Relaxed point defects in Ge3SiO8 (P3221)

Each is one defect in a periodic cell, named by the atoms that it adds and removes. Nearby atoms may have rearranged, and its site needn't be the most stable one. Unless it was free, the lattice is the bulk crystal's, which may come from another functional.

N in place of one O atom (Ge18NO47Si6, charge +1), loosely relaxed in r2SCAN:
72
Lattice="9.9432 0 0 4.9716 8.611 0 0 0 11.2009" pbc="T T T"
Si 11.031 1.978 0.12
Ge 8.442 6.366 0.116
O 4.416 1.673 0.395
O 11.806 5.959 0.438
O 9.463 1.895 0.499
O 6.792 6.046 0.579
O 6.884 2.69 1.328
O 4.463 6.914 1.364
O 1.889 2.309 1.488
O 9.352 6.944 1.529
Ge 3.598 2.206 1.868
Ge 8.515 2.383 1.904
Si 5.996 6.657 1.873
Ge 10.972 6.539 2.047
O 4.081 3.836 2.31
O 6.712 8.026 2.355
O 11.815 8.016 2.388
O 9.118 3.881 2.604
O 8.623 1.141 3.138
O 6.075 5.647 3.128
O 3.904 1.057 3.171
O 11.243 5.381 3.328
Ge 5.122 4.281 3.659
Ge 7.787 8.39 3.71
Si 12.696 8.522 3.676
Ge 10.177 4.107 4.012
O 6.219 2.975 4.066
O 13.653 7.333 4.215
O 8.783 7.046 4.298
O 11.203 2.731 4.351
O 6.728 0.332 4.89
O 1.84 0.273 5.078
O 4.163 4.672 5.081
Ge 6.077 1.868 5.427
N 9.093 4.451 5.508
Si 1.168 1.653 5.574
Ge 13.552 6.257 5.604
Ge 8.578 6.195 5.847
O 9.564 1.321 5.973
O 4.442 1.602 5.995
O 11.886 6.058 6.144
O 6.888 6.135 6.288
O 6.976 2.556 6.773
O 9.524 3.936 6.848
O 1.902 2.295 6.878
O 4.5 6.928 6.961
Ge 8.677 2.322 7.122
O 9.442 6.973 7.192
Ge 3.583 2.323 7.354
Si 6.021 6.773 7.499
Ge 11.15 6.787 7.565
O 4.124 3.94 7.799
O 6.614 8.196 7.989
O 11.864 8.335 7.999
O 8.71 1.502 8.701
O 3.763 1.35 8.814
O 6.071 5.787 8.793
O 11.527 5.708 8.925
Si 7.799 0.254 9.249
Ge 5.084 4.403 9.2
Ge 2.638 0.11 9.334
O 6.186 3.171 9.763
O 13.702 7.655 9.859
O 8.658 7.463 9.978
O 11.37 3.192 10.256
Ge 10.94 4.872 10.309
O 6.839 0.595 10.513
O 3.991 4.846 10.529
O 1.55 0.601 10.623
O 9.258 4.885 10.787
Ge 6.064 2.046 11.107
Ge 13.553 6.451 11.116

N in place of one O atom (Ge18NO47Si6, charge +3), loosely relaxed in r2SCAN:
72
Lattice="9.9432 0 0 4.9716 8.611 0 0 0 11.2009" pbc="T T T"
Ge 6.251 1.9 0.008
Ge 3.646 6.297 0.024
Ge 8.599 6.205 0.137
O 4.547 1.788 0.307
O 11.908 6.104 0.484
O 9.566 1.573 0.57
O 6.905 6.022 0.553
O 1.997 2.411 1.208
O 7.101 2.728 1.285
O 4.558 6.967 1.357
O 9.432 6.97 1.504
Ge 3.661 2.321 1.741
Si 6.09 6.69 1.796
Ge 8.703 2.306 1.914
Ge 11.135 6.768 1.92
O 6.784 8.096 2.229
O 4.12 3.921 2.284
O 9.46 3.808 2.475
O 11.714 8.318 2.494
O 3.967 1.172 3.072
O 6.164 5.74 3.116
O 11.499 5.655 3.265
O 8.564 1.357 3.381
Ge 7.944 8.374 3.49
Ge 10.705 4.168 3.64
Ge 5.128 4.437 3.63
Si 7.601 0.123 3.82
O 8.885 7.022 4.148
O 1.892 2.931 4.156
O 6.2 3.15 4.191
O 13.524 7.545 4.352
O 2.114 0.384 4.931
O 4.115 4.792 5.019
O 6.583 0.521 5.064
N 9.411 4.441 5.171
Si 2.363 1.916 5.315
Ge 5.847 2.042 5.485
Ge 13.463 6.333 5.606
O 9.112 3.408 5.722
Ge 8.525 6.225 5.673
O 4.035 1.994 5.907
O 6.846 6.027 6.086
O 11.813 5.971 6.132
O 1.806 2.38 6.788
O 6.422 2.673 7.033
O 4.502 6.865 6.965
O 9.348 6.851 7.079
Si 6.041 6.637 7.394
Ge 11.012 6.55 7.594
Ge 3.334 2.39 7.679
O 6.707 8.011 7.928
O 3.944 3.952 8.086
O 11.637 8.065 8.175
Ge 7.618 2.665 8.302
O 8.82 3.927 8.265
O 6.202 5.554 8.616
O 3.783 1.133 8.772
O 8.441 1.212 8.787
O 11.208 5.333 8.841
Ge 5.142 4.375 9.306
Ge 7.684 8.426 9.325
Si 12.648 8.493 9.365
Ge 10.098 4.162 9.506
O 6.354 3.008 9.678
O 13.683 7.332 9.797
O 11.081 2.75 9.869
O 8.784 7.172 9.871
O 1.717 0.343 10.67
O 6.834 0.35 10.687
O 4.322 4.714 10.794
O 9.251 4.606 10.983
Si 1.131 1.763 11.186

N in place of one O atom (Ge18NO47Si6, charge +2, atomic moments summing to 0.8 μB), loosely relaxed in r2SCAN:
72
Lattice="9.9432 0 0 4.9716 8.611 0 0 0 11.2009" pbc="T T T"
Ge 13.576 6.326 0.027
Ge 8.606 6.21 0.139
O 4.56 1.806 0.325
O 9.57 1.548 0.522
O 11.919 6.086 0.536
O 6.909 6.038 0.551
O 2.006 2.38 1.182
O 7.129 2.727 1.263
O 4.569 7.005 1.341
O 9.432 6.962 1.51
Ge 3.65 2.309 1.757
Si 6.092 6.703 1.793
Ge 8.74 2.303 1.884
Ge 11.112 6.696 1.986
O 4.091 3.919 2.294
O 6.798 8.091 2.254
O 9.547 3.768 2.401
O 11.707 8.262 2.51
O 3.944 1.167 3.096
O 6.144 5.737 3.099
O 8.589 1.304 3.314
O 11.406 5.608 3.346
Ge 7.932 8.36 3.549
Ge 5.114 4.437 3.628
Si 7.624 0.1 3.798
Ge 10.536 4.155 3.799
O 6.183 3.129 4.146
O 1.831 2.951 4.199
O 8.874 7.023 4.195
O 13.547 7.526 4.348
O 2.075 0.405 4.952
O 4.152 4.796 5.048
O 6.631 0.531 5.051
N 9.302 4.402 5.216
Si 2.319 1.939 5.341
Ge 5.87 2.041 5.465
Ge 13.484 6.338 5.627
O 8.896 3.277 5.735
Ge 8.56 6.09 5.676
O 4.049 1.994 5.873
O 6.86 6.018 6.098
O 11.851 5.976 6.16
O 1.837 2.378 6.838
O 4.53 6.892 6.972
O 6.339 2.628 7.07
O 9.346 6.866 7.057
Si 6.073 6.654 7.383
Ge 3.412 2.392 7.64
Ge 10.996 6.56 7.583
O 6.732 8.036 7.907
O 3.961 3.966 8.103
O 11.636 8.08 8.148
Ge 7.666 2.698 8.2
O 8.814 3.995 8.285
O 6.214 5.6 8.635
O 8.447 1.229 8.719
O 3.835 1.14 8.759
O 11.211 5.371 8.864
Ge 5.171 4.396 9.315
Ge 7.721 8.438 9.295
Si 12.645 8.524 9.326
Ge 10.109 4.182 9.508
O 6.387 3.039 9.653
O 13.663 7.358 9.795
O 11.085 2.764 9.86
O 8.8 7.179 9.872
O 1.735 0.345 10.63
O 6.835 0.394 10.642
O 4.336 4.756 10.793
O 9.256 4.614 10.984
Si 1.14 1.757 11.158
Ge 6.255 1.943 11.177
